Relaxed point defects in La2Pd2O7 (Fd-3m)

Each is one defect in a periodic cell, named by the atoms that it adds and removes. Nearby atoms may have rearranged, and its site needn't be the most stable one. Unless it was free, the lattice is the bulk crystal's, which may come from another functional.

La in place of one O atom (La17O55Pd16, charge +4, atomic moments summing to 0.9 μB), loosely relaxed in r2SCAN:
88
Lattice="0 10.5084 0 -10.5084 0 0 0 0 10.5084" pbc="T T T"
La -0.002 0.026 0.045
Pd -0.022 5.291 0.044
La -2.562 7.847 0.043
La -5.228 5.2 0.063
Pd -8.005 7.761 0.255
La -4.864 0.683 0.684
O -6.612 9.245 0.847
O -1.322 3.981 0.885
O -4.084 3.342 1.186
O -9.074 1.307 1.321
O -1.78 1.26 1.276
O -3.937 6.54 1.321
O -9.259 4.446 1.381
O -7.063 6.509 1.411
O -0.837 6.589 1.361
O -9.246 8.675 1.434
O -3.752 9.468 1.462
O -6.657 3.886 1.814
O -1.186 9.218 1.891
La -0.031 2.622 2.635
Pd -5.341 2.712 2.743
Pd -7.909 5.226 2.691
La -2.596 5.25 2.661
La -5.194 7.838 2.706
Pd -0.002 7.837 2.724
Pd -2.527 10.427 2.727
La -8.114 10.454 2.854
O -4.063 1.19 3.394
O -9.159 6.565 3.556
O -6.657 1.781 3.913
O -6.561 9.201 3.936
O -1.312 0.867 3.992
O -8.766 3.929 3.951
O -1.287 3.933 3.956
O -4.3 4.014 4.016
O -6.54 6.057 3.966
O -1.311 6.989 3.973
O -3.395 9.199 4.04
O -9.7 9.138 4.065
O -3.91 6.598 4.444
O -9.258 1.366 4.462
La -5.234 0.032 5.232
Pd -7.906 2.674 5.249
Pd -0.018 0.025 5.307
La -2.611 2.63 5.252
La -10.492 5.252 5.283
Pd -5.199 5.262 5.274
La -7.829 7.821 5.263
Pd -2.559 7.863 5.282
O -6.539 3.954 6.081
O -1.263 9.18 6.141
O -7.059 1.395 6.531
O -3.856 8.703 6.544
O -3.94 1.303 6.554
O -0.832 1.346 6.6
O -9.145 3.546 6.596
O -3.907 4.435 6.606
O -9.149 6.603 6.618
O -6.024 6.558 6.568
O -1.711 6.585 6.602
O -9.182 9.747 6.568
O -1.314 3.951 7.018
O -6.486 9.295 7.298
Pd -8.002 0.233 7.778
La -5.188 2.692 7.845
La -7.821 5.269 7.848
Pd -5.031 7.769 7.784
La -2.554 0.036 7.856
Pd 0.001 2.707 7.854
Pd -2.561 5.265 7.878
La -10.502 7.884 7.899
O -9.247 1.419 8.685
O -3.855 6.522 8.712
O -1.181 1.871 9.236
O -6.559 3.921 9.218
O -3.395 4.018 9.213
O -9.702 4.053 9.155
O -1.267 6.119 9.199
O -4.472 9.161 9.183
O -1.287 9.218 9.231
O -6.611 0.83 9.268
O -6.485 7.276 9.313
O -8.512 9.295 9.314
Pd -6.459 9.328 9.348
O -3.744 1.441 9.471
O -9.187 6.554 9.769
Pd -2.526 2.705 10.441
La -8.119 2.836 10.463

Pd in place of one O atom (La16O55Pd17, charge +2, atomic moments summing to 1.9 μB), loosely relaxed in r2SCAN:
88
Lattice="0 10.5084 0 -10.5084 0 0 0 0 10.5084" pbc="T T T"
Pd -7.877 7.905 0.012
O -1.287 3.951 0.825
O -6.546 9.341 0.853
O -9.119 1.296 1.331
O -1.727 1.322 1.305
O -3.898 3.558 1.301
O -9.179 4.424 1.298
O -7.029 6.595 1.33
O -3.933 6.602 1.305
O -0.831 6.577 1.28
O -9.251 8.691 1.301
O -3.979 9.732 1.324
O -6.575 3.932 1.762
O -1.295 9.19 1.799
Pd -5.52 0.387 2.239
La -10.489 2.663 2.592
Pd -7.879 5.253 2.619
La -2.579 5.295 2.607
Pd -0.03 7.829 2.638
Pd -2.544 10.503 2.634
Pd -5.191 2.82 2.668
La -5.279 7.78 2.683
La -8.298 10.312 2.812
O -3.979 1.303 3.404
O -9.194 6.543 3.461
O -6.545 1.773 3.791
O -1.294 0.828 3.947
O -8.725 3.929 3.923
O -1.304 3.932 3.924
O -1.319 7.003 3.947
O -6.608 9.207 3.927
O -3.448 9.207 3.929
O -4.321 4.074 3.991
O -6.571 6.079 3.962
O -9.774 9.041 4.092
O -9.246 1.32 4.438
O -3.949 6.607 4.429
Pd -7.877 2.614 5.227
La -2.604 2.662 5.278
La -10.497 5.246 5.255
Pd -5.237 5.273 5.282
La -7.836 7.818 5.315
Pd -2.619 7.884 5.251
Pd -0.027 10.496 5.306
La -5.285 10.452 5.357
O -6.536 3.911 6.073
O -1.317 9.187 6.131
O -7.03 1.297 6.54
O -3.933 1.317 6.535
O -3.951 8.705 6.525
O -0.829 1.345 6.558
O -9.155 3.469 6.568
O -3.925 4.429 6.582
O -9.187 6.543 6.59
O -6.116 6.527 6.607
O -1.771 6.572 6.563
O -9.192 9.669 6.59
O -1.294 3.945 7.033
O -6.573 9.173 7.057
La -2.577 0.013 7.84
Pd -7.881 0.007 7.881
Pd -10.486 2.639 7.869
La -5.234 2.647 7.863
La -7.854 5.237 7.896
Pd -2.605 5.26 7.875
La -10.495 7.88 7.891
Pd -5.237 7.853 7.861
O -9.181 1.328 8.708
O -3.925 6.552 8.703
O -4.323 9.144 9.061
O -6.575 0.865 9.202
O -1.289 1.802 9.183
O -9.647 3.931 9.203
O -6.55 3.918 9.217
O -3.446 3.948 9.188
O -1.295 6.101 9.19
O -6.535 7.063 9.222
O -8.724 9.212 9.205
O -1.302 9.21 9.204
O -3.898 1.325 9.578
O -9.154 6.565 9.661
Pd -5.191 10.468 10.317
La -10.491 0.038 10.471
Pd -2.592 2.647 10.489
La -7.928 2.656 10.477
Pd -10.484 5.267 10.496
La -5.237 5.272 10.488
La -2.604 7.859 10.47

Pd in place of one O atom (La16O55Pd17, charge +4), loosely relaxed in r2SCAN:
88
Lattice="0 10.5084 0 -10.5084 0 0 0 0 10.5084" pbc="T T T"
Pd -7.929 7.896 0.011
O -1.288 3.963 0.794
O -6.534 9.563 0.967
O -9.136 1.304 1.319
O -1.72 1.332 1.294
O -3.888 3.6 1.282
O -9.189 4.436 1.286
O -7.072 6.615 1.333
O -3.957 6.633 1.3
O -0.84 6.577 1.277
O -9.27 8.681 1.296
O -4.011 9.812 1.331
O -6.565 3.967 1.76
O -1.303 9.189 1.798
Pd -5.419 0.324 2.299
La -10.502 2.675 2.585
Pd -5.183 2.852 2.623
Pd -7.903 5.26 2.618
La -2.58 5.321 2.592
Pd -0.045 7.833 2.634
Pd -2.516 10.504 2.63
La -5.312 7.744 2.716
La -8.313 10.326 2.806
O -4.012 1.293 3.319
O -9.218 6.542 3.451
O -6.534 1.654 3.563
O -1.303 0.829 3.945
O -8.75 3.926 3.915
O -1.335 3.941 3.914
O -1.338 7.017 3.944
O -6.614 9.209 3.927
O -3.453 9.219 3.916
O -4.377 4.056 3.955
O -6.611 6.075 3.972
O -9.797 9.049 4.084
O -3.963 6.592 4.422
O -9.27 1.327 4.452
Pd -7.929 2.613 5.239
La -0.012 5.272 5.239
Pd -2.639 7.887 5.245
La -2.595 2.674 5.3
Pd -5.267 5.268 5.267
La -7.882 7.836 5.294
Pd -0.045 10.498 5.301
La -5.309 10.419 5.395
O -6.554 3.9 6.061
O -1.338 9.188 6.116
O -7.072 1.291 6.517
O -3.948 1.317 6.503
O -9.158 3.463 6.547
O -3.964 8.708 6.541
O -0.84 1.347 6.557
O -3.931 4.438 6.556
O -9.198 6.547 6.587
O -6.095 6.54 6.592
O -1.791 6.581 6.552
O -9.217 9.679 6.59
O -1.3 3.956 7.023
O -6.612 9.16 7.058
La -2.576 0.029 7.817
La -5.232 2.66 7.834
Pd -7.903 0.006 7.872
Pd -10.495 2.644 7.856
La -7.846 5.26 7.874
Pd -2.616 5.271 7.861
Pd -5.268 7.864 7.865
La -0.013 7.897 7.863
O -9.19 1.338 8.695
O -3.933 6.575 8.694
O -4.377 9.175 9.077
O -6.562 0.864 9.164
O -1.288 1.833 9.171
O -6.56 3.919 9.205
O -9.656 3.968 9.165
O -3.446 3.959 9.175
O -1.3 6.111 9.177
O -6.555 7.072 9.232
O -8.749 9.219 9.207
O -1.333 9.219 9.194
O -3.887 1.342 9.537
O -9.158 6.586 9.669
Pd -5.183 10.506 10.282
La -7.982 2.681 10.45
La -10.504 0.038 10.457
Pd -2.585 2.664 10.47
Pd -10.494 5.277 10.489
La -5.244 5.29 10.465
La -2.593 7.836 10.456

Pd in place of one O atom (La16O55Pd17, charge +3, atomic moments summing to 0.9 μB), loosely relaxed in r2SCAN:
88
Lattice="0 10.5084 0 -10.5084 0 0 0 0 10.5084" pbc="T T T"
O -1.271 3.938 0.815
O -6.594 9.291 0.823
O -9.107 1.286 1.327
O -1.72 1.316 1.303
O -3.877 3.584 1.294
O -9.166 4.42 1.284
O -7.035 6.589 1.324
O -3.927 6.617 1.304
O -0.83 6.561 1.274
O -9.29 8.669 1.265
O -4.102 9.834 1.413
O -6.546 3.934 1.773
O -1.342 9.17 1.801
Pd -5.508 0.409 2.378
La -10.48 2.666 2.599
Pd -7.878 5.251 2.613
La -2.555 5.301 2.603
Pd -0.048 7.819 2.629
Pd -2.536 0.008 2.655
Pd -5.141 2.854 2.672
La -5.289 7.765 2.684
La -8.327 10.255 2.774
O -3.907 1.366 3.442
O -9.192 6.548 3.444
O -6.485 1.759 3.733
O -1.256 0.818 3.929
O -8.722 3.921 3.915
O -1.3 3.932 3.921
O -6.576 9.252 3.893
O -4.331 4.104 3.966
O -6.586 6.083 3.969
O -1.327 7.008 3.952
O -3.446 9.23 3.955
O -9.79 9.023 4.094
O -9.222 1.291 4.431
O -3.957 6.619 4.438
Pd -7.884 2.597 5.222
La -10.492 5.257 5.236
La -2.58 2.671 5.293
Pd -5.243 5.28 5.28
La -7.829 7.837 5.302
Pd -2.622 7.888 5.266
Pd -0.022 10.487 5.306
La -5.273 10.418 5.411
O -6.535 3.903 6.064
O -1.324 9.198 6.137
O -7.036 1.289 6.535
O -3.927 1.324 6.541
O -9.147 3.447 6.54
O -0.827 1.337 6.556
O -3.921 4.431 6.57
O -6.093 6.54 6.606
O -9.167 6.556 6.563
O -1.768 6.57 6.561
O -3.93 8.707 6.578
O -9.19 9.663 6.584
O -1.274 3.958 7.031
O -6.583 9.16 7.07
Pd -7.891 -0.001 7.879
La -2.576 0.031 7.867
Pd -10.482 2.63 7.858
La -5.237 2.656 7.864
La -7.856 5.238 7.88
Pd -2.603 5.258 7.869
La -10.492 7.879 7.875
Pd -5.247 7.854 7.884
O -9.187 1.318 8.703
O -3.925 6.553 8.707
O -4.366 9.157 9.122
O -6.579 0.845 9.186
O -1.294 1.814 9.177
O -9.643 3.933 9.181
O -6.554 3.924 9.216
O -3.44 3.943 9.184
O -1.293 6.094 9.186
O -6.552 7.05 9.214
O -8.732 9.204 9.196
O -1.306 9.204 9.198
O -3.933 1.325 9.609
O -9.16 6.558 9.643
Pd -5.243 10.456 10.342
La -10.504 0.036 10.46
Pd -2.591 2.648 10.494
La -7.941 2.664 10.465
Pd -10.479 5.259 10.483
La -5.238 5.278 10.483
La -2.578 7.827 10.455
Pd -7.89 7.891 10.503

Pd in place of one O atom (La16O55Pd17, charge +1, atomic moments summing to 0.9 μB), loosely relaxed in r2SCAN:
88
Lattice="0 10.5084 0 -10.5084 0 0 0 0 10.5084" pbc="T T T"
La -7.869 2.603 0.022
La -5.222 5.255 0.006
O -1.284 3.95 0.832
O -6.561 9.277 0.804
O -9.14 1.271 1.347
O -1.734 1.318 1.299
O -3.874 3.53 1.315
O -9.153 4.408 1.291
O -7.019 6.579 1.317
O -3.941 6.616 1.319
O -0.833 6.556 1.278
O -9.281 8.66 1.269
O -4.015 9.774 1.364
O -6.533 3.908 1.783
O -1.322 9.186 1.797
Pd -5.955 0.643 1.99
Pd -2.586 0.026 2.638
La -10.497 2.675 2.586
Pd -7.857 5.244 2.618
La -2.607 5.297 2.633
Pd -0.051 7.804 2.633
La -5.292 7.891 2.62
Pd -5.129 2.778 2.711
La -8.426 10.23 2.857
O -3.849 1.395 3.508
O -9.178 6.543 3.45
O -6.545 1.785 3.803
O -1.252 0.818 3.924
O -8.716 3.931 3.924
O -1.283 3.951 3.929
O -6.546 6.091 3.946
O -1.334 6.99 3.946
O -6.664 9.221 3.919
O -3.466 9.226 3.932
O -4.274 4.106 4.013
O -9.829 8.963 4.162
O -3.977 6.654 4.422
O -9.249 1.321 4.459
La -5.26 0.016 5.219
Pd -7.871 2.615 5.231
La -10.473 5.265 5.246
Pd -2.631 7.893 5.25
La -2.578 2.662 5.283
Pd -5.218 5.289 5.281
Pd -0.034 10.487 5.326
La -7.775 7.805 5.358
O -6.518 3.909 6.067
O -1.331 9.191 6.147
O -7.02 1.298 6.53
O -3.938 1.312 6.529
O -3.967 8.715 6.504
O -0.825 1.341 6.57
O -9.143 3.467 6.568
O -3.914 4.435 6.591
O -9.171 6.539 6.597
O -6.116 6.513 6.628
O -1.78 6.576 6.559
O -9.186 9.657 6.597
O -1.256 3.967 7.047
O -6.527 9.2 7.043
La -2.612 10.506 7.84
Pd -7.862 0.001 7.871
Pd -10.473 2.632 7.878
La -5.229 2.638 7.854
La -7.87 5.22 7.91
Pd -2.596 5.258 7.883
La -10.489 7.869 7.882
Pd -5.219 7.85 7.859
O -9.164 1.318 8.714
O -3.924 6.536 8.708
O -4.279 9.107 9.071
O -6.553 0.856 9.174
O -1.29 1.796 9.173
O -9.629 3.899 9.228
O -6.547 3.905 9.232
O -3.441 3.946 9.191
O -1.289 6.098 9.2
O -6.522 7.05 9.222
O -8.71 9.199 9.191
O -1.297 9.202 9.19
O -3.902 1.327 9.594
O -9.156 6.55 9.649
Pd -5.188 10.455 10.322
La -10.5 0.042 10.449
Pd -2.588 2.643 10.493
Pd -10.475 5.249 10.496
Pd -7.872 7.885 10.502
La -2.598 7.871 10.493

One interstitial Pd atom (La32O112Pd33, charge +4), relaxed in r2SCAN:
177
Lattice="-10.5084 0 10.5084 0 10.5084 10.5084 -10.5084 10.5084 0" pbc="T T T"
La -5.26 5.25 0.021
O -1.783 1.311 1.311
O -3.939 3.471 1.314
O -7.037 6.57 1.314
O -9.197 8.724 1.311
Pd -5.253 2.627 2.626
La -0.078 2.588 2.589
Pd -7.882 5.255 2.627
La -2.644 5.252 2.632
Pd -10.509 7.883 2.63
La -5.256 7.865 2.632
La -7.919 10.431 2.589
Pd -13.135 10.508 2.63
O -3.939 1.314 3.475
O -9.194 6.57 3.475
O -4.41 3.941 3.941
O -1.273 3.941 3.94
O -6.568 6.097 3.941
O -9.675 9.19 3.942
O -6.567 9.235 3.94
O -11.827 11.34 3.942
O -3.939 6.569 4.415
O -9.257 11.76 4.463
La -5.259 0.021 5.25
La -10.488 5.249 5.249
Pd -7.882 2.627 5.255
La -2.645 2.632 5.252
Pd -5.253 5.256 5.255
La -0.074 5.291 5.292
Pd -13.107 7.91 5.275
La -7.876 7.864 5.251
La -5.216 10.434 5.293
Pd -10.537 10.48 5.275
Pd -8.069 12.947 5.444
O -6.567 3.941 6.095
O -11.822 9.195 6.113
O -7.037 1.314 6.57
O -9.195 3.471 6.57
O -3.939 4.412 6.569
O -12.277 6.57 6.571
O -9.191 6.564 6.565
O -6.098 6.57 6.569
O -1.782 6.569 6.57
O -14.446 8.74 6.571
O -3.939 8.725 6.57
O -9.197 9.651 6.571
O -14.452 11.826 6.566
O -11.367 11.82 6.571
O -7.086 11.763 6.629
O -9.254 13.929 6.629
O -6.568 9.192 7.046
O -11.825 14.449 7.046
Pd -10.51 2.631 7.883
La -5.257 2.632 7.864
Pd -13.107 5.276 7.91
La -7.877 5.252 7.864
Pd -15.741 7.91 7.91
La -10.509 7.882 7.882
Pd -5.257 7.883 7.883
La -0.005 7.886 7.886
Pd -18.387 10.508 7.883
La -13.135 10.507 7.882
Pd -7.902 10.48 7.91
La -2.622 10.504 7.885
Pd -10.537 13.115 7.91
Pd -13.134 15.76 7.883
La -5.214 13.099 7.959
La -7.919 15.802 7.958
O -9.197 1.312 8.729
O -14.447 6.57 8.743
O -3.939 6.57 8.729
O -9.198 11.819 8.743
O -9.676 3.941 9.191
O -6.568 3.941 9.235
O -11.822 6.118 9.194
O -6.568 7.05 9.192
O -14.898 9.195 9.195
O -11.822 9.194 9.193
O -8.746 9.195 9.194
O -4.411 9.195 9.195
O -1.315 9.194 9.193
O -17.075 11.34 9.191
O -6.568 11.34 9.199
O -11.823 12.272 9.194
O -13.968 14.449 9.191
O -9.676 14.448 9.199
O -6.568 14.449 9.155
O -11.822 16.605 9.195
O -9.199 6.573 9.653
O -14.445 11.818 9.653
O -3.939 11.821 9.669
O -9.196 17.078 9.668
La -7.919 2.588 10.432
La -5.216 5.292 10.434
Pd -13.134 2.63 10.508
Pd -10.537 5.276 10.48
Pd -18.387 7.883 10.507
La -13.135 7.881 10.507
Pd -7.903 7.911 10.48
La -2.623 7.887 10.504
Pd -15.741 10.48 10.48
La -10.51 10.507 10.509
Pd -5.257 10.508 10.508
La -0.007 10.502 10.502
Pd -13.106 13.114 10.48
La -7.879 13.138 10.525
Pd -10.509 15.76 10.508
O -11.826 3.942 11.338
O -17.075 9.191 11.338
O -6.569 9.2 11.338
O -11.817 14.448 11.338
O -9.256 4.463 11.762
O -14.453 6.564 11.827
O -11.368 6.572 11.819
O -7.089 6.629 11.764
O -9.2 8.741 11.818
O -14.445 9.65 11.818
O -3.939 9.667 11.821
O -19.689 11.837 11.837
O -16.555 11.762 11.762
O -12.276 11.818 11.818
O -9.192 11.825 11.826
O -6.098 11.822 11.821
O -14.387 13.928 11.763
O -9.195 14.92 11.822
O -14.465 17.061 11.839
O -11.352 17.079 11.821
O -11.823 9.194 12.265
O -6.569 14.448 12.289
O -11.823 19.703 12.29
O -17.077 14.449 12.423
Pd -8.072 5.444 12.947
Pd -15.573 12.946 12.948
Pd -10.537 7.911 13.114
La -5.215 7.958 13.098
Pd -13.107 10.48 13.114
La -7.88 10.526 13.139
La -10.492 13.138 13.139
La -13.059 15.802 13.098
O -9.252 6.628 13.931
O -14.39 11.764 13.932
O -11.824 7.05 14.45
O -13.968 9.192 14.449
O -9.676 9.198 14.449
O -6.568 9.156 14.449
O -11.819 11.34 14.449
O -6.568 12.292 14.449
O -17.078 12.426 14.445
O -19.1 14.449 14.445
Pd -17.077 14.449 14.446
O -15.054 14.448 14.446
O -11.861 14.449 14.448
O -8.726 14.449 14.448
O -17.073 16.472 14.449
O -11.816 17.558 14.451
O -13.969 19.709 14.451
O -9.196 11.822 14.923
O -14.387 17.139 14.972
Pd -13.134 7.883 15.761
La -7.919 7.959 15.802
Pd -10.51 10.508 15.76
La -13.059 13.099 15.801
Pd -15.576 15.951 15.952
O -17.076 14.45 16.469
O -11.822 9.195 16.603
O -9.196 9.666 17.078
O -14.464 11.839 17.061
O -11.353 11.821 17.078
O -14.389 14.969 17.138
O -19.687 17.061 17.061
O -16.558 17.137 17.137
O -11.817 14.45 17.555
O -17.075 19.709 17.555
O -11.823 12.294 19.703
O -13.968 14.451 19.709
O -17.075 17.558 19.708
O -19.233 19.703 19.703

La in place of one Pd atom (La33O112Pd31, charge -1), relaxed in r2SCAN:
176
Lattice="-10.5084 0 10.5084 0 10.5084 10.5084 -10.5084 10.5084 0" pbc="T T T"
Pd -2.605 2.626 0.028
La -5.249 5.26 0.014
Pd -7.881 7.903 0.028
O -1.743 1.323 1.324
O -3.928 3.47 1.336
O -7.037 6.58 1.336
O -9.184 8.764 1.324
Pd -2.603 0.027 2.627
Pd -5.249 2.632 2.632
Pd -7.876 5.258 2.632
Pd -10.48 7.904 2.627
O -3.927 1.335 3.473
O -9.172 6.581 3.473
O -4.408 3.945 3.946
O -1.321 3.941 3.94
O -6.562 6.098 3.946
O -9.651 9.201 3.949
O -6.567 9.187 3.941
O -11.815 11.364 3.949
O -3.938 6.569 4.42
O -9.205 11.811 4.379
Pd -13.08 7.936 5.196
La -5.252 0.01 5.258
Pd -7.876 2.631 5.259
La -10.494 5.259 5.259
Pd -5.25 5.257 5.258
La -0.006 5.255 5.256
La -7.88 7.885 5.257
Pd -2.625 7.883 5.257
Pd -10.504 10.512 5.257
La -5.252 10.501 5.257
La -13.131 13.136 5.257
Pd -7.926 13.089 5.316
O -6.562 3.945 6.095
O -11.804 9.212 6.138
O -12.293 6.532 6.531
O -14.485 8.722 6.531
O -7.037 1.335 6.58
O -9.173 3.47 6.581
O -3.938 4.416 6.57
O -9.181 6.574 6.574
O -6.092 6.569 6.569
O -1.781 6.576 6.577
O -3.931 8.725 6.577
O -9.194 9.659 6.565
O -7.066 11.742 6.555
O -14.444 11.834 6.572
O -11.358 11.822 6.565
O -9.274 13.949 6.555
O -6.574 9.179 7.041
O -11.836 14.442 7.041
Pd -7.882 0.028 7.903
Pd -10.48 2.626 7.903
Pd -13.08 5.197 7.936
La -7.881 5.257 7.885
Pd -2.625 5.256 7.883
Pd -15.818 7.936 7.936
La -10.532 7.867 7.868
Pd -5.251 7.883 7.883
La -13.15 10.484 7.867
Pd -7.897 10.488 7.887
La -15.759 13.135 7.885
Pd -10.528 13.118 7.887
La -5.252 13.093 7.925
La -7.922 15.764 7.924
O -14.486 6.53 8.728
O -3.931 6.576 8.729
O -9.199 11.817 8.726
O -9.185 1.323 8.769
O -9.652 3.948 9.201
O -6.568 3.94 9.185
O -11.805 6.137 9.212
O -6.573 7.045 9.18
O -14.879 9.212 9.213
O -11.828 9.189 9.188
O -8.758 9.189 9.189
O -4.408 9.198 9.197
O -1.3 9.208 9.204
O -6.584 11.335 9.209
O -17.068 11.363 9.201
O -11.827 12.259 9.189
O -13.972 14.443 9.18
O -9.68 14.432 9.209
O -6.562 14.455 9.227
O -11.818 16.607 9.197
O -9.194 6.565 9.663
O -14.452 11.823 9.662
O -3.919 11.815 9.69
O -9.201 17.098 9.69
Pd -10.503 5.257 10.513
La -5.253 5.254 10.501
La -13.15 7.867 10.484
Pd -7.897 7.887 10.488
La -2.616 7.892 10.51
La -21 10.524 10.525
Pd -15.759 10.513 10.514
La -10.519 10.498 10.498
Pd -5.25 10.512 10.512
Pd -13.129 13.119 10.488
La -7.883 13.133 10.511
La -18.372 13.153 10.539
Pd -10.504 15.766 10.512
O -6.584 9.209 11.332
O -11.806 14.432 11.332
O -11.815 3.949 11.36
O -17.067 9.201 11.361
O -7.066 6.555 11.742
O -14.461 13.949 11.742
O -9.205 4.378 11.812
O -14.443 6.573 11.837
O -11.358 6.565 11.823
O -9.2 8.721 11.817
O -14.452 9.659 11.823
O -3.918 9.688 11.815
O -19.692 11.833 11.836
O -16.639 11.812 11.812
O -12.294 11.816 11.817
O -9.2 11.816 11.817
O -6.093 11.826 11.826
O -9.19 14.924 11.826
O -14.448 17.077 11.79
O -11.329 17.099 11.814
O -11.828 9.189 12.255
O -6.57 14.446 12.293
O -17.037 14.488 12.296
O -11.811 19.714 12.299
La -13.131 5.257 13.137
Pd -7.927 5.316 13.09
La -15.759 7.885 13.138
Pd -10.529 7.887 13.119
La -5.253 7.925 13.095
Pd -13.129 10.488 13.119
La -7.885 10.512 13.132
Pd -15.7 13.09 13.09
La -10.505 13.132 13.134
La -13.091 15.765 13.094
La -18.37 10.539 13.154
La -20.987 13.154 13.154
O -9.274 6.555 13.953
O -14.461 11.742 13.953
O -14.71 14.309 14.308
O -17.216 16.813 14.309
O -11.836 7.045 14.443
O -13.972 9.18 14.443
O -9.681 9.209 14.432
O -11.807 11.334 14.432
O -6.57 12.298 14.446
O -8.719 14.446 14.446
O -6.565 9.227 14.453
O -17.036 12.3 14.488
O -19.225 14.488 14.488
O -11.788 14.454 14.454
O -11.728 17.586 14.471
O -13.94 19.796 14.471
O -14.29 17.235 14.697
O -9.191 11.826 14.927
La -7.923 7.923 15.765
Pd -10.504 10.512 15.766
La -13.093 13.093 15.765
La -15.738 15.787 15.787
O -11.819 9.197 16.605
O -17.217 14.308 16.814
O -9.201 9.686 17.098
O -14.448 11.79 17.079
O -11.331 11.815 17.098
O -19.735 17.076 17.079
O -14.29 14.695 17.236
O -16.83 17.235 17.236
O -11.728 14.473 17.583
O -17.053 19.796 17.583
La -13.126 10.513 18.398
La -21.012 18.398 18.398
O -11.81 12.304 19.715
O -19.221 19.714 19.714
O -13.94 14.472 19.796
O -17.052 17.586 19.796
